Relaxed structures from a DFT study of C on As's site in BAs (F-43m)

They can include metastable forms and reference structures, such as a clean host or a free molecule. Learned potentials proposed many of the starting structures, and made any amorphous part.

A periodic cell (As127B128C, charge -1), relaxed in HSE06:
256
Lattice="-9.5425 9.5425 9.5425 9.5425 -9.5425 9.5425 9.5425 9.5425 -9.5425" pbc="T T T"
As 8.349 8.35 -8.349
B 9.544 7.156 -7.154
B 7.154 9.544 -7.154
As 5.958 8.349 -5.958
B 7.157 7.155 -4.771
B 4.759 9.541 -4.759
B 7.152 11.931 -4.771
B 4.768 14.311 -4.768
As 13.123 3.582 -3.575
As 5.963 5.96 -3.581
As 10.739 5.964 -3.575
As 3.559 8.347 -3.559
As 8.349 8.35 -3.578
As 5.959 10.736 -3.575
As 3.575 13.118 -3.575
B 14.319 2.395 -2.379
B 2.388 4.769 -2.388
B 7.158 4.76 -2.396
B 11.937 4.777 -2.379
B 4.768 7.153 -2.385
B 9.544 7.157 -2.385
B 7.154 9.542 -2.385
B 4.762 11.922 -2.379
B 2.379 14.305 -2.379
B 2.348 9.534 -2.348
As 13.123 1.197 -1.193
As 1.192 3.583 -1.192
As 5.963 3.576 -1.196
As 10.739 3.582 -1.193
As 3.574 5.965 -1.192
As 8.35 5.959 -1.198
As 5.96 8.349 -1.192
As 3.564 10.728 -1.185
As 1.185 13.107 -1.185
As 5.959 13.118 -1.193
As 3.575 15.503 -1.193
As 1.134 8.343 -1.134
B 0.002 0.001 -0.002
B 4.771 0 -0.001
B 9.544 0.003 0
B 14.314 0.002 0.001
B 2.385 2.388 -0.004
B 7.157 2.385 -0.001
B 11.939 2.397 0.002
B 0.004 4.78 -0.004
B 4.768 4.772 -0.004
B 9.544 4.772 0.001
B 2.377 7.152 -0.004
B 7.155 7.155 -0.002
B 4.765 9.54 0.004
B 2.348 11.892 0.01
B 7.154 11.928 0.001
B -0.004 14.308 0.004
B 4.759 14.303 0.002
B 2.385 16.698 0.001
B -0.202 9.341 0.202
As 3.578 -1.193 1.193
As 8.349 -1.193 1.193
As 13.12 -1.193 1.193
As 1.192 1.196 1.192
As 5.958 1.198 1.193
As 10.74 1.198 1.194
As 15.506 1.196 1.194
As -1.193 3.59 1.193
As 3.559 3.598 1.191
As 8.349 3.579 1.193
As 13.14 3.598 1.196
As 1.134 6.023 1.186
As 5.96 5.965 1.192
As 10.738 5.965 1.194
C -1.193 8.35 1.193
As 3.566 8.35 1.193
As 8.349 8.35 1.193
As 1.134 10.677 1.201
As 5.96 10.735 1.194
As -1.193 13.109 1.193
As 3.559 13.102 1.196
As 1.192 15.504 1.194
B -0.202 7.359 2.185
B -2.185 9.341 2.185
B 4.771 -2.385 2.388
B 9.544 -2.388 2.387
B 14.314 -2.387 2.386
B 2.385 0.002 2.386
B 7.154 0.003 2.387
B 11.927 0 2.388
B -0.004 2.392 2.383
B 4.759 2.397 2.384
B 9.542 2.385 2.388
B 14.314 2.388 2.391
B -2.391 4.78 2.391
B 2.348 4.808 2.377
B 7.154 4.772 2.386
B 11.93 4.772 2.391
B 4.765 7.16 2.383
B 9.543 7.155 2.389
B 2.377 9.548 2.391
B 7.155 9.545 2.389
B 0.004 11.92 2.391
B 4.768 11.928 2.39
B -2.383 14.308 2.383
B 2.385 14.312 2.39
As -1.201 6.023 3.52
As -3.52 8.343 3.52
As 1.134 8.357 3.52
As -1.186 10.677 3.52
As 3.581 -3.578 3.583
As 8.35 -3.578 3.582
As 1.198 -1.192 3.584
As 5.964 -1.192 3.582
As 10.734 -1.194 3.582
As -1.194 1.196 3.579
As 3.575 1.197 3.579
As 8.348 1.193 3.582
As 13.117 1.193 3.583
As -3.578 3.583 3.578
As 1.185 3.593 3.572
As 5.959 3.582 3.579
As 10.735 3.576 3.583
As 3.564 5.972 3.572
As 8.349 5.959 3.584
As 5.96 8.351 3.579
As 3.574 10.735 3.578
As -3.572 13.107 3.572
As 1.192 13.117 3.578
As -1.192 15.504 3.579
B -0.01 4.808 4.735
B 2.348 7.166 4.735
B -4.735 9.534 4.735
B -2.377 11.892 4.735
B 4.777 -4.765 4.781
B 9.546 -4.771 4.774
B 2.396 -2.384 4.783
B 7.16 -2.382 4.778
B 11.927 -2.39 4.774
B -0.001 0.002 4.771
B 4.771 0.005 4.774
B 9.539 -0.003 4.778
B 2.379 2.395 4.766
B 7.152 2.385 4.774
B 11.922 2.38 4.781
B 4.762 4.777 4.766
B 9.54 4.76 4.783
B -2.391 7.152 4.763
B 7.154 7.157 4.771
B 11.93 7.153 4.771
B 0.004 9.548 4.763
B 4.768 9.547 4.771
B 2.388 11.931 4.774
B -4.766 14.305 4.766
B 0.004 14.312 4.771
As -1.196 3.598 5.945
As -5.945 8.347 5.945
As 3.558 8.352 5.945
As -1.191 13.102 5.945
As 8.352 -5.944 5.984
As 5.971 -3.571 5.979
As 10.734 -3.578 5.969
As 3.597 -1.19 5.984
As 8.349 -1.193 5.976
As 1.193 1.197 5.962
As 5.964 1.192 5.969
As 10.727 1.186 5.979
As 3.575 3.582 5.962
As 8.347 3.559 5.984
As -3.578 5.965 5.961
As 1.185 5.972 5.95
As 5.959 5.964 5.962
As 10.735 5.96 5.968
As -1.193 8.35 5.953
As 8.349 8.35 5.965
As -3.572 10.728 5.95
As 1.192 10.735 5.961
As 5.963 10.74 5.968
As -5.962 13.118 5.962
B -0.002 2.397 7.146
B 2.379 4.777 7.148
B 4.759 7.159 7.146
B -7.146 9.541 7.146
B -4.766 11.922 7.148
B 9.546 -7.154 7.158
B 7.165 -4.734 7.194
B 4.807 -2.376 7.194
B 9.547 -2.39 7.166
B 2.387 0.005 7.158
B 7.151 0.005 7.166
B 9.533 2.349 7.194
B 4.768 2.389 7.155
B -2.391 4.772 7.155
B 7.152 4.769 7.158
B -4.771 7.153 7.155
B -0.004 7.16 7.152
B 9.542 7.155 7.158
B -2.383 9.539 7.152
B 2.385 9.547 7.155
B 7.157 9.545 7.158
B 0.004 11.928 7.155
As -1.194 1.198 8.345
As 1.193 3.582 8.346
As -1.194 5.965 8.347
As 3.575 5.964 8.346
As -8.345 8.349 8.345
As -3.579 8.349 8.347
As 1.192 8.351 8.347
As 5.958 8.35 8.345
As -5.962 10.736 8.346
As -1.192 10.735 8.347
As 8.35 -8.346 8.351
As 5.971 -5.95 8.358
As 3.592 -3.571 8.358
As 8.356 -3.52 8.409
As 1.195 -1.192 8.351
As 6.022 -1.185 8.409
As 8.342 1.134 8.409
As 3.582 1.192 8.351
As 5.964 3.575 8.351
As 8.348 5.961 8.351
B 7.16 -7.151 9.546
B 2.391 -2.382 9.546
B 0 0.003 9.541
B 4.779 0.005 9.538
B 2.387 2.385 9.539
B 7.151 2.377 9.538
B -0.001 4.772 9.541
B 4.771 4.769 9.539
B -2.389 7.155 9.542
B 2.385 7.157 9.541
B 7.154 7.156 9.541
B 4.807 -4.734 9.552
B 7.358 -2.184 9.745
As 6.022 -3.52 10.743
As 3.59 -1.193 10.736
As 6.022 1.134 10.729
As 1.195 1.193 10.735
As -1.193 3.579 10.736
As 3.597 3.559 10.733
As -3.584 5.959 10.736
As 1.198 5.959 10.735
As 5.964 5.961 10.735
B 4.779 -2.39 11.934
B 2.391 -0.003 11.925
B 4.807 2.349 11.92
B 0.001 2.385 11.928
B -2.386 4.772 11.931
B 2.396 4.76 11.927
As 3.582 -3.578 13.121
As 1.195 -1.194 13.121
As -1.193 1.198 13.127
As 3.592 1.186 13.114
As -3.579 3.582 13.126
As 1.196 3.576 13.122
As 3.581 5.96 13.122
B 0.001 0 14.314
B -2.384 2.397 14.326
B 2.394 2.38 14.308
As 1.196 1.193 15.504

A periodic cell (As127B128C, charge -1), relaxed in DD-r2SCAN (10.7% exact exchange):
256
Lattice="-9.5469 9.5469 9.5469 9.5469 -9.5469 9.5469 9.5469 9.5469 -9.5469" pbc="T T T"
As 8.353 8.354 -8.353
B 9.548 7.159 -7.157
B 7.157 9.548 -7.157
As 5.961 8.353 -5.961
B 7.16 7.158 -4.773
B 4.761 9.545 -4.762
B 7.155 11.936 -4.773
B 4.77 14.318 -4.77
As 13.129 3.583 -3.576
As 5.966 5.963 -3.583
As 10.743 5.967 -3.577
As 3.56 8.351 -3.561
As 8.352 8.354 -3.58
As 5.962 10.74 -3.576
As 3.576 13.124 -3.576
B 14.325 2.396 -2.38
B 2.388 4.771 -2.389
B 7.161 4.762 -2.398
B 11.941 4.78 -2.38
B 4.77 7.156 -2.386
B 9.548 7.161 -2.386
B 7.157 9.546 -2.386
B 4.763 11.928 -2.38
B 2.38 14.311 -2.38
B 2.349 9.538 -2.35
As 13.129 1.197 -1.193
As 1.192 3.584 -1.192
As 5.966 3.577 -1.197
As 10.743 3.583 -1.193
As 3.575 5.967 -1.192
As 8.353 5.962 -1.198
As 5.963 8.352 -1.192
As 3.565 10.733 -1.185
As 1.185 13.113 -1.185
As 5.962 13.124 -1.193
As 3.576 15.51 -1.193
As 1.135 8.345 -1.136
B 0.002 0.001 -0.002
B 9.548 0.002 -0.001
B 14.32 0.002 0.001
B 2.385 2.389 -0.004
B 7.16 2.386 -0.002
B 11.944 2.398 0.002
B 0.004 4.782 -0.005
B 4.77 4.774 -0.004
B 9.548 4.774 0.001
B 2.377 7.155 -0.005
B 7.158 7.158 -0.002
B 4.766 9.544 0.004
B 2.349 11.897 0.01
B 7.157 11.933 0.001
B -0.004 14.315 0.004
B 4.761 14.309 0.003
B 2.385 16.705 0.001
B -0.201 9.347 0.2
As 3.579 -1.193 1.194
As 8.353 -1.193 1.194
As 13.126 -1.194 1.194
As 1.192 1.196 1.193
As 5.961 1.199 1.193
As 10.745 1.198 1.194
As 15.513 1.196 1.195
As -1.194 3.592 1.194
As 3.56 3.599 1.191
As 8.352 3.58 1.194
As 13.145 3.599 1.196
As 1.135 6.024 1.186
As 5.963 5.967 1.193
As 10.742 5.967 1.195
C -1.194 8.354 1.194
As 3.567 8.353 1.194
As 8.352 8.354 1.194
As 1.135 10.683 1.202
As 5.963 10.74 1.195
As -1.195 13.116 1.194
As 3.56 13.108 1.197
As 1.192 15.511 1.195
B -0.202 7.361 2.187
B -2.187 9.346 2.187
B 4.773 -2.386 2.389
B 9.548 -2.389 2.388
B 2.385 0.002 2.387
B 7.157 0.002 2.388
B 11.932 0 2.389
B -0.004 2.393 2.384
B 4.761 2.398 2.385
B 9.546 2.386 2.389
B 14.32 2.389 2.392
B -2.393 4.782 2.393
B 2.35 4.81 2.378
B 7.157 4.774 2.387
B 11.935 4.774 2.392
B 4.766 7.163 2.384
B 9.547 7.158 2.389
B 7.158 9.549 2.39
B 2.377 9.552 2.392
B 0.004 11.925 2.392
B 4.77 11.933 2.392
B -2.384 14.315 2.384
B 2.385 14.318 2.392
As -1.202 6.024 3.523
As -3.524 8.346 3.523
As 1.135 8.361 3.523
As -1.187 10.683 3.523
As 3.582 -3.58 3.585
As 8.354 -3.58 3.584
As 1.197 -1.193 3.586
As 5.966 -1.192 3.583
As 10.739 -1.195 3.584
As -1.195 1.196 3.58
As 3.576 1.198 3.581
As 8.352 1.193 3.584
As 13.123 1.194 3.585
As -3.581 3.584 3.58
As 1.185 3.594 3.573
As 5.962 3.583 3.581
As 10.74 3.577 3.585
As 3.565 5.974 3.573
As 8.352 5.962 3.586
As 5.963 8.355 3.58
As 3.575 10.74 3.58
As -3.574 13.113 3.573
As 1.192 13.124 3.58
As -1.193 15.511 3.58
B -0.01 4.81 4.738
B 2.349 7.169 4.738
B -4.738 9.538 4.737
B -2.379 11.898 4.738
B 4.778 -4.767 4.783
B 9.55 -4.773 4.776
B 2.397 -2.385 4.785
B 7.162 -2.384 4.78
B 11.932 -2.391 4.776
B -0.001 0.002 4.774
B 4.773 0.004 4.776
B 9.543 -0.003 4.78
B 2.38 2.396 4.768
B 7.155 2.386 4.776
B 11.927 2.381 4.783
B 4.763 4.779 4.768
B 9.544 4.762 4.785
B -2.393 7.155 4.765
B 7.157 7.161 4.773
B 11.935 7.156 4.773
B 0.004 9.552 4.765
B 4.77 9.551 4.774
B 2.388 11.937 4.777
B -4.769 14.311 4.768
B 0.003 14.318 4.773
As -1.197 3.599 5.949
As -5.949 8.351 5.948
As 3.56 8.356 5.948
As -1.192 13.108 5.948
As 8.355 -5.948 5.986
As 5.973 -3.573 5.982
As 10.739 -3.58 5.971
As 3.598 -1.191 5.986
As 8.353 -1.193 5.979
As 1.192 1.198 5.964
As 5.966 1.193 5.971
As 10.732 1.186 5.982
As 3.576 3.583 5.964
As 8.35 3.561 5.986
As -3.581 5.967 5.964
As 1.185 5.974 5.953
As 5.962 5.967 5.964
As 10.74 5.963 5.97
As -1.194 8.354 5.956
As 8.352 8.353 5.967
As -3.574 10.733 5.953
As 1.192 10.74 5.964
As 5.965 10.744 5.97
As -5.965 13.124 5.964
B -0.003 2.398 7.15
B 4.761 7.162 7.15
B -7.15 9.545 7.149
B 9.55 -7.158 7.161
B 7.168 -4.737 7.197
B 4.809 -2.378 7.197
B 9.551 -2.392 7.169
B 2.388 0.004 7.161
B 7.154 0.005 7.169
B 4.77 2.389 7.158
B 9.537 2.351 7.197
B -2.392 4.774 7.158
B 2.38 4.779 7.152
B 7.155 4.771 7.161
B -4.774 7.156 7.158
B -0.004 7.164 7.155
B 9.546 7.158 7.161
B -2.384 9.544 7.155
B 7.159 9.549 7.161
B 2.385 9.552 7.158
B -4.769 11.928 7.152
B 0.003 11.933 7.158
As -1.195 1.198 8.349
As 3.576 5.967 8.35
As -8.349 8.353 8.349
As 5.961 8.354 8.349
As -5.965 10.74 8.35
As 8.354 -8.351 8.355
As 5.973 -5.953 8.362
As 3.593 -3.573 8.361
As 8.361 -3.523 8.411
As 1.195 -1.192 8.355
As 6.023 -1.185 8.411
As 8.344 1.136 8.411
As 3.583 1.193 8.355
As 1.192 3.583 8.35
As 5.966 3.577 8.354
As -1.195 5.967 8.351
As 8.351 5.964 8.354
As -3.581 8.352 8.351
As 1.192 8.355 8.351
As -1.193 10.74 8.351
B 0 0.002 9.545
B 4.781 0.005 9.542
B 2.388 2.386 9.543
B 7.154 2.378 9.542
B -0.002 4.774 9.545
B 4.773 4.771 9.543
B -2.39 7.158 9.547
B 2.385 7.16 9.545
B 7.157 7.159 9.545
B -4.774 9.547 9.545
B 7.163 -7.154 9.551
B 4.808 -4.737 9.556
B 2.391 -2.383 9.551
B 7.359 -2.187 9.748
As 6.023 -3.523 10.749
As 3.591 -1.194 10.741
As 6.023 1.136 10.733
As 1.195 1.193 10.74
As -1.195 3.58 10.741
As 3.598 3.561 10.738
As -3.586 5.962 10.741
As 1.197 5.962 10.74
As 5.966 5.964 10.74
B 4.781 -2.392 11.939
B 2.391 -0.004 11.931
B 0.001 2.386 11.934
B 4.808 2.35 11.925
B -2.388 4.774 11.936
B 2.397 4.762 11.932
B 4.773 7.158 11.934
As 3.583 -3.58 13.127
As 1.195 -1.195 13.127
As -1.194 1.198 13.133
As 3.593 1.186 13.12
As -3.581 3.583 13.132
As 1.196 3.577 13.128
As 3.582 5.963 13.128
B 0.001 0 14.32
B -2.386 2.398 14.332
B 2.394 2.381 14.315
As 1.196 1.193 15.511

A periodic cell (As127B128C, charge -1), relaxed in r2SCAN:
256
Lattice="-9.5691 9.5691 9.5691 9.5691 -9.5691 9.5691 9.5691 9.5691 -9.5691" pbc="T T T"
As 8.372 8.373 -8.372
B 9.57 7.176 -7.174
B 7.173 9.57 -7.174
As 5.974 8.372 -5.975
B 7.176 7.175 -4.785
B 4.772 9.567 -4.773
B 7.171 11.964 -4.785
B 4.781 14.351 -4.781
As 13.16 3.591 -3.585
As 5.979 5.977 -3.591
As 10.768 5.98 -3.585
As 3.568 8.37 -3.569
As 8.372 8.373 -3.588
As 5.976 10.765 -3.585
As 3.584 13.154 -3.585
B 14.358 2.401 -2.386
B 2.394 4.782 -2.394
B 7.178 4.773 -2.403
B 11.969 4.79 -2.386
B 4.781 7.172 -2.391
B 9.57 7.177 -2.391
B 2.355 9.56 -2.355
B 7.174 9.569 -2.391
B 4.775 11.956 -2.386
B 2.385 14.345 -2.386
As 13.16 1.2 -1.196
As 1.194 3.592 -1.195
As 5.979 3.585 -1.2
As 10.768 3.591 -1.196
As 3.584 5.981 -1.195
As 8.373 5.976 -1.201
As 5.977 8.372 -1.195
As 3.573 10.758 -1.188
As 1.188 13.143 -1.188
As 5.976 13.154 -1.196
As 3.584 15.546 -1.196
As 1.137 8.365 -1.138
B 0.001 0.001 -0.002
B 9.57 0.002 -0.001
B 14.353 0.002 0.001
B 2.391 2.395 -0.004
B 7.176 2.392 -0.002
B 11.971 2.403 0.002
B 0.004 4.793 -0.005
B 4.781 4.785 -0.004
B 9.57 4.785 0.001
B 2.382 7.172 -0.005
B 7.175 7.174 -0.002
B 4.777 9.566 0.004
B 2.355 11.925 0.009
B 7.174 11.961 0.001
B -0.004 14.348 0.004
B 4.772 14.343 0.002
B 2.391 16.744 0.001
B -0.203 9.367 0.202
As 3.587 -1.196 1.197
As 8.372 -1.196 1.197
As 13.156 -1.196 1.197
As 1.195 1.199 1.196
As 5.974 1.201 1.196
As 10.769 1.201 1.197
As 15.549 1.199 1.198
As -1.197 3.6 1.197
As 3.568 3.607 1.194
As 8.372 3.588 1.197
As 13.175 3.607 1.199
As 1.137 6.038 1.189
As 5.977 5.981 1.196
As 10.767 5.981 1.198
C -1.197 8.373 1.197
As 3.576 8.373 1.197
As 8.372 8.373 1.197
As 1.137 10.708 1.205
As 5.977 10.765 1.198
As -1.197 13.146 1.197
As 3.568 13.139 1.199
As 1.195 15.547 1.198
B -0.203 7.379 2.191
B -2.192 9.367 2.191
B 4.784 -2.392 2.395
B 9.57 -2.395 2.394
B 2.391 0.002 2.392
B 7.173 0.002 2.394
B 11.96 0 2.395
B -0.004 2.398 2.389
B 4.772 2.403 2.391
B 9.568 2.392 2.395
B 14.353 2.395 2.397
B -2.399 4.793 2.398
B 2.355 4.821 2.384
B 7.174 4.785 2.392
B 11.963 4.785 2.397
B 4.777 7.18 2.389
B 9.569 7.174 2.395
B 2.382 9.574 2.398
B 7.175 9.571 2.395
B 0.004 11.952 2.398
B 4.781 11.961 2.397
B -2.39 14.348 2.389
B 2.391 14.351 2.397
As -1.205 6.038 3.531
As -3.532 8.365 3.531
As 1.137 8.381 3.531
As -1.189 10.708 3.531
As 3.59 -3.589 3.593
As 8.373 -3.588 3.592
As 1.2 -1.196 3.594
As 5.98 -1.195 3.592
As 10.764 -1.197 3.592
As -1.198 1.199 3.588
As 3.584 1.2 3.589
As 8.371 1.196 3.592
As 13.153 1.196 3.593
As -3.589 3.592 3.588
As 1.188 3.603 3.582
As 5.976 3.591 3.589
As 10.764 3.585 3.593
As 3.573 5.988 3.582
As 8.371 5.975 3.594
As 5.977 8.374 3.588
As 3.584 10.765 3.588
As -3.582 13.143 3.582
As 1.195 13.154 3.588
As -1.196 15.547 3.588
B -0.01 4.821 4.749
B 2.355 7.185 4.749
B -4.749 9.56 4.749
B -2.385 11.925 4.749
B 4.789 -4.779 4.794
B 9.572 -4.784 4.787
B 2.402 -2.391 4.796
B 7.179 -2.389 4.791
B 11.96 -2.397 4.787
B -0.001 0.002 4.785
B 4.784 0.004 4.787
B 9.565 -0.003 4.791
B 2.385 2.401 4.779
B 7.171 2.392 4.787
B 11.955 2.386 4.794
B 4.775 4.79 4.779
B 9.566 4.773 4.796
B -2.399 7.172 4.776
B 7.174 7.177 4.785
B 11.963 7.172 4.785
B 0.004 9.574 4.776
B 4.781 9.573 4.785
B 2.394 11.964 4.788
B -4.78 14.345 4.779
B 0.003 14.351 4.785
As 8.375 -5.962 6
As 5.987 -3.581 5.995
As 10.764 -3.588 5.985
As 3.606 -1.194 6
As 8.372 -1.196 5.993
As 1.195 1.2 5.978
As 5.98 1.196 5.985
As 10.757 1.189 5.995
As -1.2 3.607 5.962
As 3.584 3.591 5.978
As 8.369 3.569 6
As -3.589 5.981 5.978
As 1.188 5.988 5.967
As 5.976 5.98 5.978
As 10.764 5.977 5.984
As -5.963 8.37 5.962
As -1.197 8.373 5.969
As 3.568 8.376 5.962
As 8.372 8.373 5.981
As -3.582 10.758 5.967
As 1.194 10.765 5.978
As 5.979 10.769 5.984
As -1.195 13.139 5.962
As -5.979 13.154 5.978
B 9.572 -7.174 7.178
B 7.184 -4.748 7.214
B 4.82 -2.384 7.214
B 9.573 -2.398 7.186
B 2.394 0.004 7.178
B 7.17 0.005 7.186
B -0.003 2.403 7.166
B 4.781 2.395 7.175
B 9.559 2.356 7.214
B -2.398 4.785 7.175
B 2.385 4.79 7.168
B 7.171 4.782 7.178
B -4.785 7.172 7.175
B -0.004 7.18 7.171
B 4.772 7.179 7.166
B 9.568 7.175 7.178
B -7.167 9.567 7.166
B -2.39 9.566 7.171
B 2.391 9.573 7.175
B 7.176 9.571 7.178
B -4.78 11.956 7.168
B 0.003 11.961 7.175
As 8.373 -8.37 8.374
As 5.987 -5.967 8.381
As 3.602 -3.581 8.381
As 8.38 -3.531 8.431
As 1.198 -1.195 8.374
As 6.037 -1.188 8.431
As 8.364 1.138 8.431
As -1.198 1.201 8.368
As 3.591 1.196 8.374
As 1.195 3.591 8.369
As 5.98 3.585 8.374
As -1.198 5.981 8.37
As 3.584 5.98 8.369
As 8.371 5.978 8.374
As -8.369 8.372 8.368
As -3.589 8.372 8.37
As 1.195 8.374 8.37
As 5.974 8.374 8.368
As -5.979 10.765 8.369
As -1.196 10.765 8.37
B 7.179 -7.171 9.573
B 4.82 -4.748 9.578
B 2.397 -2.389 9.573
B 0 0.002 9.567
B 4.792 0.005 9.564
B 2.394 2.392 9.565
B 7.17 2.383 9.564
B -0.001 4.785 9.567
B 4.784 4.782 9.565
B -2.396 7.174 9.569
B 2.391 7.177 9.567
B 7.173 7.176 9.567
B -4.785 9.569 9.568
B 7.378 -2.19 9.771
As 6.037 -3.531 10.774
As 3.599 -1.196 10.766
As 6.037 1.138 10.758
As 1.198 1.196 10.765
As -1.197 3.588 10.766
As 3.606 3.569 10.763
As -3.595 5.976 10.766
As 1.2 5.975 10.765
As 5.98 5.978 10.765
B 4.792 -2.398 11.967
B 2.397 -0.003 11.959
B 0.001 2.392 11.962
B 4.82 2.356 11.953
B -2.393 4.785 11.964
B 2.402 4.773 11.96
B 4.784 7.175 11.962
As 3.591 -3.588 13.157
As 1.198 -1.197 13.158
As -1.197 1.201 13.163
As 3.601 1.189 13.151
As -3.59 3.591 13.162
As 1.199 3.585 13.158
As 3.59 5.977 13.158
B 2.4 2.387 14.348
B 0.001 0 14.354
B -2.392 2.403 14.365
As 1.199 1.196 15.547
